Relaxed surfaces of Ba2VO4 (P21/c)

Miller indices refer to the conventional cell with roughly a = 6.2 Å, b = 7.7 Å, c = 11.7 Å, beta = 118.0°. A slab's termination, or an adsorbate's site, needn't be the most stable one. Unless it was free, the lattice is the bulk crystal's, which may come from another functional.

A (10-3) slab (16 Ba, 32 O and 8 V atoms, net moment 4 μB), relaxed in r2SCAN+U with the first 26 atoms held:
56
Lattice="7.6895 0 0 0 16.5397 0 0 0 23.5344" pbc="T T F"
O 5.694 7.12 10.209
Ba 3.878 5.093 10.364
V 6.003 8.862 10.45
Ba 2.642 8.994 10.469
O 0.06 9.098 10.649
O 1.338 1.027 10.685
O 6.352 3.771 10.942
O 7.63 12.239 10.978
Ba 5.048 12.343 11.158
V 1.686 12.475 11.177
Ba 3.812 16.244 11.263
O 1.995 14.217 11.418
O 1.369 5.77 11.715
O 5.213 9.696 11.82
O 5.84 1.249 12.117
Ba 7.657 15.762 12.272
V 5.531 2.991 12.357
Ba 1.203 3.123 12.376
O 3.785 3.227 12.556
O 2.507 11.695 12.593
O 5.183 14.439 12.849
O 3.904 6.368 12.885
Ba 6.486 6.472 13.065
V 2.158 6.604 13.084
Ba 0.033 10.373 13.17
O 1.85 8.346 13.325
O 7.117 13.598 7.897
O 1.292 1.06 8.004
Ba 7.678 11.191 8.574
Ba 1.555 15.013 8.646
V 5.873 14.578 8.696
O 5.543 9.871 9.149
O 4.178 14.426 9.072
Ba 6.513 1.678 9.3
V 2.113 1.873 9.276
O 2.434 6.945 9.254
O 3.853 1.667 9.363
Ba 0.352 5.889 9.367
O 1.669 3.55 9.566
O 2.263 11.643 9.717
O 6.718 15.711 9.756
O 6.111 3.821 13.814
O 2.838 16.311 13.752
O 5.515 11.895 13.931
O 0.031 13.773 14.147
Ba 4.206 9.598 14.177
Ba 2.695 13.78 14.223
O 6.278 8.509 14.276
V 5.975 13.583 14.27
O 1.702 5.588 14.381
O 0.295 1.007 14.494
V 2.002 0.888 14.831
Ba 5.376 0.42 14.899
Ba 3.833 4.259 14.97
O 5.131 14.398 15.538
O 3.245 1.862 15.638

A (10-3) slab (16 Ba, 32 O and 8 V atoms, net moment 4 μB), relaxed in r2SCAN+U with the first 26 atoms held:
56
Lattice="7.6895 0 0 0 16.5397 0 0 0 23.5344" pbc="T T F"
O 5.694 7.12 8.964
Ba 3.878 5.093 9.119
V 6.003 8.862 9.204
Ba 2.642 8.994 9.224
O 1.338 1.027 9.44
O 0.06 9.098 9.403
O 6.352 3.771 9.696
O 7.63 12.239 9.733
Ba 5.048 12.343 9.913
V 1.686 12.475 9.932
Ba 3.812 16.244 10.017
O 1.995 14.217 10.172
O 1.369 5.77 10.469
O 5.213 9.696 10.574
O 5.84 1.249 10.871
Ba 7.657 15.762 11.026
V 5.531 2.991 11.112
Ba 1.203 3.123 11.131
O 3.785 3.227 11.311
O 2.507 11.695 11.347
O 3.904 6.368 11.64
O 5.183 14.439 11.604
Ba 6.486 6.472 11.82
V 2.158 6.604 11.839
Ba 0.033 10.373 11.925
O 1.85 8.346 12.08
O 7.082 13.605 6.635
O 1.303 1.096 6.741
Ba 0.003 11.263 7.314
V 5.837 14.585 7.442
Ba 1.517 15.117 7.398
O 4.129 14.481 7.756
O 5.556 9.79 7.882
V 2.176 1.904 8.004
O 2.419 6.96 8.025
Ba 6.57 1.683 8.07
Ba 0.377 5.802 8.069
O 3.928 1.754 8.156
O 1.68 3.612 8.427
O 2.259 11.604 8.481
O 6.674 15.692 8.526
O 2.829 16.311 12.518
O 6.103 3.862 12.565
O 5.521 11.854 12.617
O 0.087 13.699 12.882
O 6.263 8.506 13.018
Ba 4.221 9.663 12.974
V 6.024 13.561 13.037
Ba 2.728 13.78 12.972
O 1.711 5.676 13.161
O 0.286 0.987 13.283
Ba 5.363 0.351 13.644
V 1.993 0.878 13.601
Ba 3.847 4.202 13.73
O 5.156 14.373 14.302
O 3.24 1.86 14.407

A (10-3) slab with OH added as an adsorbate (16 Ba, 1 H, 33 O and 8 V atoms, net moment 5 μB), relaxed in r2SCAN+U with the first 16 atoms held:
58
Lattice="7.6895 0 0 0 16.5397 0 0 0 23.5344" pbc="T T F"
O 7.082 13.605 6.631
O 1.303 1.096 6.738
Ba 0.003 11.263 7.31
V 5.837 14.585 7.439
Ba 1.517 15.117 7.394
O 4.129 14.481 7.753
O 5.556 9.79 7.879
V 2.176 1.904 8.001
O 2.419 6.96 8.022
Ba 6.57 1.683 8.067
Ba 0.377 5.802 8.065
O 3.928 1.754 8.152
O 1.68 3.612 8.423
O 2.259 11.604 8.477
O 6.674 15.692 8.523
O 5.694 7.12 8.96
Ba 3.805 5.124 9.046
V 6.069 8.799 9.149
Ba 2.732 9.002 9.196
O 0.065 9.014 9.334
O 1.478 0.931 9.44
O 6.261 3.837 9.708
O 7.541 12.124 9.717
Ba 4.89 12.35 9.921
V 1.605 12.357 9.973
Ba 3.943 16.229 10.006
O 2.123 14.078 10.152
O 5.245 9.46 10.516
O 1.325 5.794 10.617
O 5.919 1.298 10.875
Ba 0.163 15.641 10.948
Ba 1.022 3.011 11.083
V 5.402 3.021 11.069
O 3.644 3.185 11.343
O 2.456 11.449 11.272
O 5.501 14.502 11.514
O 3.888 6.272 11.697
V 2.205 6.538 11.903
Ba 6.535 6.519 11.896
O 1.887 8.226 11.96
Ba 7.61 10.355 12.031
O 6.018 3.828 12.544
O 2.957 16.186 12.461
O 5.324 11.899 12.569
O 0.205 13.283 12.767
Ba 4.118 9.616 12.903
V 6.158 13.502 12.956
Ba 2.827 13.679 13.037
O 0.503 0.959 13.081
O 6.21 8.534 13.127
O 1.733 5.695 13.297
Ba 5.434 0.311 13.457
Ba 3.789 4.153 13.742
V 2.048 0.547 13.752
O 5.417 14.404 14.232
O 3.23 1.713 14.314
O 1.953 15.529 14.842
H 1.47 15.583 15.67

A (10-3) slab with O added as an adsorbate (16 Ba, 33 O and 8 V atoms, net moment 4 μB), relaxed in r2SCAN+U with the first 16 atoms held:
57
Lattice="7.6895 0 0 0 16.5397 0 0 0 23.5344" pbc="T T F"
O 7.082 13.605 6.631
O 1.303 1.096 6.738
Ba 0.003 11.263 7.31
V 5.837 14.585 7.439
Ba 1.517 15.117 7.394
O 4.129 14.481 7.753
O 5.556 9.79 7.879
V 2.176 1.904 8.001
O 2.419 6.96 8.022
Ba 6.57 1.683 8.067
Ba 0.377 5.802 8.065
O 3.928 1.754 8.152
O 1.68 3.612 8.423
O 2.259 11.604 8.477
O 6.674 15.692 8.523
O 5.694 7.12 8.96
Ba 3.804 5.124 9.059
V 6.064 8.8 9.152
Ba 2.724 8.999 9.199
O 0.059 9.019 9.344
O 1.476 0.928 9.434
O 6.259 3.822 9.74
O 7.541 12.128 9.717
Ba 4.879 12.339 9.926
V 1.603 12.364 9.973
Ba 3.963 16.216 9.972
O 2.111 14.091 10.134
O 5.231 9.464 10.512
O 1.329 5.803 10.611
O 5.911 1.279 10.911
Ba 0.148 15.633 10.932
Ba 1.017 3.002 11.085
V 5.387 3.002 11.092
O 3.628 3.187 11.332
O 2.441 11.474 11.293
O 5.488 14.497 11.477
O 3.884 6.26 11.721
V 2.2 6.536 11.908
Ba 6.533 6.487 11.932
O 1.892 8.227 11.964
Ba 7.605 10.346 12.027
O 2.929 16.208 12.386
O 5.979 3.785 12.59
O 5.33 11.887 12.565
O 0.171 13.352 12.769
Ba 4.119 9.61 12.908
V 6.114 13.513 12.937
O 0.577 1.013 13.058
O 6.213 8.525 13.114
Ba 2.771 13.71 13.109
O 1.7 5.688 13.29
Ba 5.524 0.342 13.516
V 2.09 0.446 13.697
Ba 3.731 4.109 13.753
O 5.314 14.418 14.182
O 3.231 1.644 14.273
O 1.861 15.728 14.745

A (10-3) slab (16 Ba, 32 O and 8 V atoms, net moment 4 μB), relaxed in r2SCAN+U with the first 16 atoms held:
56
Lattice="7.6895 0 0 0 16.5397 0 0 0 23.5344" pbc="T T F"
O 7.082 13.605 6.631
O 1.303 1.096 6.738
Ba 0.003 11.263 7.31
V 5.837 14.585 7.439
Ba 1.517 15.117 7.394
O 4.129 14.481 7.753
O 5.556 9.79 7.879
V 2.176 1.904 8.001
O 2.419 6.96 8.022
Ba 6.57 1.683 8.067
Ba 0.377 5.802 8.065
O 3.928 1.754 8.152
O 1.68 3.612 8.423
O 2.259 11.604 8.477
O 6.674 15.692 8.523
O 5.694 7.12 8.96
Ba 3.811 5.116 9.05
V 6.072 8.798 9.147
Ba 2.734 8.986 9.196
O 0.068 9.016 9.325
O 1.481 0.926 9.441
O 6.274 3.83 9.705
O 7.544 12.126 9.722
Ba 4.906 12.329 9.907
V 1.608 12.361 9.965
Ba 3.941 16.237 10.021
O 2.114 14.079 10.182
O 5.253 9.464 10.515
O 1.331 5.814 10.608
O 5.891 1.292 10.891
Ba 0.127 15.655 10.966
Ba 1.031 3.03 11.079
V 5.407 3.024 11.074
O 3.653 3.262 11.296
O 2.453 11.469 11.284
O 5.478 14.465 11.506
O 3.891 6.329 11.694
Ba 6.543 6.5 11.899
V 2.204 6.561 11.898
O 1.871 8.248 11.958
Ba 7.612 10.335 12.031
O 6.02 3.842 12.544
O 2.931 16.148 12.506
O 5.333 11.881 12.563
O 0.197 13.353 12.835
Ba 4.128 9.585 12.905
Ba 2.846 13.627 12.947
V 6.133 13.497 12.971
O 6.224 8.527 13.125
O 0.399 0.925 13.151
O 1.73 5.715 13.287
V 2.091 0.76 13.545
Ba 5.481 0.331 13.567
Ba 3.787 4.163 13.75
O 5.306 14.358 14.223
O 3.306 1.752 14.357

A (10-3) slab with O2H added as an adsorbate (16 Ba, 1 H, 34 O and 8 V atoms, net moment 5 μB), relaxed in r2SCAN+U with the first 16 atoms held:
59
Lattice="7.6895 0 0 0 16.5397 0 0 0 23.5344" pbc="T T F"
O 7.082 13.605 6.631
O 1.303 1.096 6.738
Ba 0.003 11.263 7.31
V 5.837 14.585 7.439
Ba 1.517 15.117 7.394
O 4.129 14.481 7.753
O 5.556 9.79 7.879
V 2.176 1.904 8.001
O 2.419 6.96 8.022
Ba 6.57 1.683 8.067
Ba 0.377 5.802 8.065
O 3.928 1.754 8.152
O 1.68 3.612 8.423
O 2.259 11.604 8.477
O 6.674 15.692 8.523
O 5.694 7.12 8.96
Ba 3.805 5.121 9.052
V 6.07 8.799 9.149
Ba 2.732 8.997 9.195
O 0.066 9.014 9.333
O 1.475 0.93 9.437
O 6.256 3.829 9.719
O 7.544 12.122 9.72
Ba 4.894 12.343 9.916
V 1.607 12.359 9.971
Ba 3.946 16.226 10.013
O 2.119 14.081 10.159
O 5.246 9.458 10.516
O 1.326 5.803 10.612
O 5.909 1.29 10.895
Ba 0.151 15.642 10.944
Ba 1.017 3.016 11.078
V 5.395 3.012 11.081
O 3.636 3.193 11.346
O 2.45 11.464 11.286
O 5.497 14.482 11.488
O 3.888 6.274 11.703
V 2.204 6.542 11.903
Ba 6.536 6.508 11.904
O 1.889 8.231 11.96
Ba 7.611 10.346 12.031
O 2.994 16.184 12.479
O 6.008 3.819 12.557
O 5.332 11.882 12.559
O 0.189 13.333 12.783
Ba 4.122 9.608 12.906
V 6.133 13.5 12.948
O 0.549 0.983 13.019
Ba 2.813 13.674 13.031
O 6.214 8.526 13.126
O 1.723 5.699 13.294
Ba 5.483 0.316 13.504
V 2.073 0.566 13.737
Ba 3.78 4.155 13.751
O 5.325 14.383 14.2
O 3.266 1.705 14.332
O 1.899 15.644 14.854
O 1.057 16.049 16.015
H 1.747 16.166 16.682
